Relaxed point defects in Cd4TeSe2S (I-42m)

Each is one defect in a periodic cell, named by the atoms that it adds and removes. Nearby atoms may have rearranged, and its site needn't be the most stable one. Unless it was free, the lattice is the bulk crystal's, which may come from another functional.

Ga in place of one Cd atom (Cd23GaS6Se12Te6, charge +1), relaxed in r2SCAN+rVV10:
48
Lattice="3.0731 -9.2193 -6.1239 3.0731 9.2193 -6.1239 9.2193 -3.0731 6.1239" pbc="T T T"
Se 9.199 0.005 -9.178
Se 6.162 3.041 -9.196
Se 6.185 -3.064 -9.148
Cd 4.728 -4.721 -7.669
Cd 7.607 -1.406 -7.62
Cd 4.749 1.452 -7.627
S 6.18 -6.161 -6.155
Te 9.219 -3.131 -6.125
Te 3.117 -3.045 -6.108
S 12.297 -0.004 -6.094
S 6.129 6.13 -6.113
S 6.269 0.115 -5.953
Te 9.123 2.971 -6.041
Cd 4.733 -7.582 -4.619
Cd 7.566 -4.762 -4.552
Cd 10.86 -1.453 -4.593
Ga 7.594 1.444 -4.57
Cd 4.677 4.699 -4.606
Cd 13.713 -4.725 -4.541
Cd 4.744 -1.424 -4.507
Se 9.082 0.08 -3.178
Se 6.23 2.939 -3.187
Se 3.044 -0.009 -3.067
Se 12.279 3.058 -3.077
Se 9.199 6.138 -3.059
Se 9.195 -6.154 -2.993
Se 6.134 -3.126 -3.026
Se 12.298 -3.045 -3.016
Cd 4.506 1.594 -1.568
Cd 10.602 1.669 -1.578
Cd 7.807 4.456 -1.574
Cd 10.635 -10.656 -1.538
Cd 7.782 -7.842 -1.525
Cd 4.451 -4.531 -1.53
Cd 10.65 -4.495 -1.521
Cd 1.624 -1.662 -1.543
Cd 7.731 -1.633 -1.546
S 9.164 -3.078 -0.015
Te 6.138 0.008 0.038
Te 12.223 -0.017 -0.018
S 9.205 3.063 0.024
Te 12.275 6.127 0.007
Cd 10.678 -7.786 1.548
Cd 7.769 -4.505 1.567
Cd 4.472 -1.654 1.56
Cd 10.584 -1.664 1.562
Cd 7.776 1.661 1.599
Se 9.205 0.004 3.089

Ga in place of one Cd atom (Cd23GaS6Se12Te6, charge +1), relaxed in HSE06:
48
Lattice="3.0731 -9.2193 -6.1239 3.0731 9.2193 -6.1239 9.2193 -3.0731 6.1239" pbc="T T T"
Se 9.205 0.006 -9.179
Se 6.178 -3.065 -9.15
Cd 4.725 -4.723 -7.669
Cd 7.614 -1.412 -7.627
Cd 4.744 1.463 -7.632
S 6.179 -6.164 -6.155
Te 9.22 -3.132 -6.121
Te 3.12 -3.042 -6.109
S 12.298 -0.006 -6.096
S 6.127 6.13 -6.115
S 6.267 0.111 -5.957
Te 9.13 2.976 -6.039
Cd 4.73 -7.585 -4.618
Cd 7.567 -4.762 -4.553
Cd 10.861 -1.457 -4.596
Ga 7.59 1.439 -4.57
Cd 4.673 4.698 -4.609
Cd 13.716 -4.722 -4.544
Cd 4.736 -1.426 -4.501
Se 9.084 0.082 -3.173
Se 6.233 2.941 -3.184
Se 3.089 -6.171 -3.072
Se 3.04 -0.007 -3.066
Se 12.28 3.058 -3.077
Se 9.198 6.141 -3.059
Se 9.194 -6.151 -2.996
Se 6.137 -3.127 -3.029
Se 12.299 -3.05 -3.015
Cd 4.508 1.589 -1.566
Cd 10.609 1.671 -1.572
Cd 7.81 4.461 -1.571
Cd 10.64 -10.658 -1.537
Cd 7.785 -7.84 -1.527
Cd 4.455 -4.529 -1.531
Cd 10.65 -4.497 -1.52
Cd 1.621 -1.659 -1.545
Cd 7.725 -1.632 -1.546
S 9.161 -3.079 -0.014
Te 6.135 0.006 0.038
Te 12.221 -0.015 -0.013
S 9.202 3.06 0.027
Te 12.278 6.129 0.005
Cd 10.679 -7.783 1.547
Cd 7.768 -4.504 1.571
Cd 4.473 -1.654 1.56
Cd 10.583 -1.663 1.561
Cd 7.77 1.654 1.599
Se 9.207 0.002 3.087
